Relaxed structures: Fm-3m LiCl(100) on 4H SiC(11-20)

4 cells of LiCl(100) on 1 of SiC(11-20), with [001] along [1-100]; the film is strained by +4.8% and −1.0% in the plane and −0.9% along its normal. The learned potential PET-MAD placed the film on the substrate, for up to three pairs of terminations. DFT then relaxed up to 6 Å on each side of the interface, with the rest of the substrate held and the rest of the film rigid, and the same atoms of each slab alone.

The interface (48 C, 32 Cl, 32 Li and 48 Si atoms), relaxed in r2SCAN+rVV10:
160
Lattice="5.3243 0 0 0 10.0628 0 0 0 50.4" pbc="T T F"
C 2.645 1.851 6.883
C 2.679 6.88 6.888
C 0.902 4.351 6.965
C 4.418 9.383 6.966
Si 2.85 0.123 7.125
Si 2.468 5.153 7.128
Si 1.081 2.62 7.152
Si 4.242 7.652 7.154
C 5.302 1.866 8.421
Si 3.545 2.509 8.374
C 3.55 4.388 8.419
Si 5.302 5.022 8.4
C 0.02 6.898 8.421
Si 1.777 7.544 8.375
C 1.769 9.423 8.419
Si 0.018 10.053 8.402
C 2.665 1.886 9.959
Si 0.885 2.518 9.99
C 0.871 4.41 9.971
Si 2.649 5.029 9.986
C 2.658 6.919 9.958
Si 4.438 7.549 9.99
C 4.45 9.441 9.974
Si 2.672 10.06 9.986
C 5.322 1.882 11.51
Si 3.547 2.513 11.504
C 3.547 4.406 11.507
Si 5.322 5.027 11.51
C 0.002 6.913 11.51
Si 1.776 7.545 11.504
C 1.777 9.437 11.507
Si 0.002 10.059 11.51
C 2.662 1.884 13.044
Si 0.887 2.515 13.044
C 0.887 4.407 13.044
Si 2.662 5.03 13.044
C 2.662 6.916 13.044
Si 4.437 7.546 13.044
C 4.437 9.438 13.044
Si 2.662 10.062 13.044
C 0 1.884 14.581
Si 3.549 2.515 14.581
C 3.549 4.407 14.581
Si 0 5.03 14.581
C 0 6.916 14.581
Si 1.775 7.546 14.581
C 1.775 9.438 14.581
Si 0 10.062 14.581
C 2.662 1.884 16.118
Si 0.887 2.515 16.118
C 0.887 4.407 16.118
Si 2.662 5.03 16.118
C 2.662 6.916 16.118
Si 4.437 7.546 16.118
C 4.437 9.438 16.118
Si 2.662 10.062 16.118
C 0 1.884 17.655
Si 3.549 2.515 17.655
C 3.549 4.407 17.655
Si 0 5.03 17.655
C 0 6.916 17.655
Si 1.775 7.546 17.655
C 1.775 9.438 17.655
Si 0 10.062 17.655
C 2.659 1.882 19.192
Si 0.883 2.513 19.199
C 0.883 4.406 19.2
Si 2.659 5.027 19.191
C 2.666 6.913 19.192
Si 4.441 7.544 19.199
C 4.441 9.438 19.2
Si 2.665 10.058 19.191
Si 0.014 0.001 20.733
C 0.001 1.888 20.736
Si 3.546 2.517 20.723
C 3.532 4.408 20.721
Si 5.309 5.032 20.733
C 5.322 6.919 20.737
Si 1.777 7.548 20.723
C 1.791 9.44 20.721
C 2.636 1.867 22.283
Si 0.871 2.51 22.317
C 0.881 4.394 22.301
Si 2.646 5.014 22.289
C 2.687 6.898 22.282
Si 4.452 7.541 22.317
C 4.442 9.425 22.301
Si 2.677 10.046 22.289
Si 3.683 2.596 23.614
Si 1.64 7.627 23.613
Si 0.149 0.083 23.677
C 3.543 4.368 23.743
Si 5.174 5.114 23.677
C 1.78 9.4 23.743
C 5.303 1.862 23.805
C 0.021 6.893 23.805
Li 2.812 4.594 25.728
Li 2.51 9.626 25.729
Li 0.339 2.146 25.847
Li 4.984 7.178 25.847
Cl 2.748 2.022 25.908
Cl 0.396 4.55 25.931
Cl 2.575 7.053 25.909
Cl 4.927 9.582 25.931
Cl 0.033 2.073 28.421
Cl 2.75 4.582 28.435
Cl 5.288 7.104 28.421
Cl 2.572 9.613 28.435
Li 2.749 2.071 28.457
Li 5.317 4.597 28.509
Li 2.569 7.103 28.457
Li 0.001 9.628 28.509
Cl 2.66 2.071 30.955
Li 5.322 2.071 30.955
Li 2.66 4.586 30.955
Cl 5.322 4.586 30.955
Cl 2.66 7.102 30.955
Li 5.322 7.102 30.955
Li 2.66 9.618 30.955
Cl 5.322 9.618 30.955
Li 2.66 2.071 33.474
Cl 5.322 2.071 33.474
Cl 2.66 4.586 33.474
Li 5.322 4.586 33.474
Li 2.66 7.102 33.474
Cl 5.322 7.102 33.474
Cl 2.66 9.618 33.474
Li 5.322 9.618 33.474
Cl 2.66 2.071 35.993
Li 5.322 2.071 35.993
Li 2.66 4.586 35.993
Cl 5.322 4.586 35.993
Cl 2.66 7.102 35.993
Li 5.322 7.102 35.993
Li 2.66 9.618 35.993
Cl 5.322 9.618 35.993
Li 2.66 2.071 38.511
Cl 5.322 2.071 38.511
Cl 2.66 4.586 38.511
Li 5.322 4.586 38.511
Li 2.66 7.102 38.511
Cl 5.322 7.102 38.511
Cl 2.66 9.618 38.511
Li 5.322 9.618 38.511
Cl 2.659 2.069 41.004
Cl 5.321 4.585 41.004
Cl 2.659 7.101 41.004
Cl 5.321 9.617 41.004
Li 0.015 2.076 41.069
Li 2.677 4.592 41.069
Li 0.015 7.107 41.069
Li 2.677 9.623 41.069
Li 2.665 2.074 43.415
Li 0.003 4.59 43.415
Li 2.665 7.105 43.415
Li 0.003 9.621 43.415
Cl 0.002 2.07 43.589
Cl 2.664 4.586 43.589
Cl 0.002 7.101 43.589
Cl 2.664 9.617 43.589

The strained slab of Fm-3m LiCl(100) alone (32 Cl and 32 Li atoms), relaxed in r2SCAN+rVV10:
64
Lattice="5.3243 0 0 0 10.0628 0 0 0 30.72" pbc="T T F"
Cl 2.651 2.064 6.506
Cl 5.319 4.58 6.505
Cl 2.656 7.104 6.504
Cl 5.31 9.61 6.508
Li 0.054 2.063 6.691
Li 2.687 4.593 6.685
Li 0.054 7.095 6.683
Li 2.724 9.624 6.684
Li 2.666 2.066 9.021
Li 5.321 4.585 9.012
Li 2.679 7.101 9.013
Li 0.02 9.607 9.012
Cl 5.318 2.073 9.087
Cl 2.657 4.584 9.087
Cl 5.316 7.099 9.087
Cl 2.651 9.613 9.089
Cl 2.657 2.07 11.582
Li 5.319 2.07 11.582
Li 2.657 4.586 11.582
Cl 5.319 4.586 11.582
Cl 2.657 7.101 11.582
Li 5.319 7.101 11.582
Li 2.657 9.617 11.582
Cl 5.319 9.617 11.582
Li 2.657 2.07 14.101
Cl 5.319 2.07 14.101
Cl 2.657 4.586 14.101
Li 5.319 4.586 14.101
Li 2.657 7.101 14.101
Cl 5.319 7.101 14.101
Cl 2.657 9.617 14.101
Li 5.319 9.617 14.101
Cl 2.657 2.07 16.619
Li 5.319 2.07 16.619
Li 2.657 4.586 16.619
Cl 5.319 4.586 16.619
Cl 2.657 7.101 16.619
Li 5.319 7.101 16.619
Li 2.657 9.617 16.619
Cl 5.319 9.617 16.619
Li 2.657 2.07 19.138
Cl 5.319 2.07 19.138
Cl 2.657 4.586 19.138
Li 5.319 4.586 19.138
Li 2.657 7.101 19.138
Cl 5.319 7.101 19.138
Cl 2.657 9.617 19.138
Li 5.319 9.617 19.138
Cl 2.655 2.069 21.63
Cl 5.317 4.585 21.63
Cl 2.655 7.1 21.63
Cl 5.317 9.616 21.63
Li 0.011 2.075 21.695
Li 2.674 4.591 21.695
Li 0.011 7.107 21.695
Li 2.674 9.623 21.695
Li 2.662 2.073 24.042
Li 0 4.589 24.042
Li 2.662 7.105 24.042
Li 0 9.62 24.042
Cl 5.323 2.07 24.216
Cl 2.661 4.585 24.216
Cl 5.323 7.101 24.216
Cl 2.661 9.617 24.216
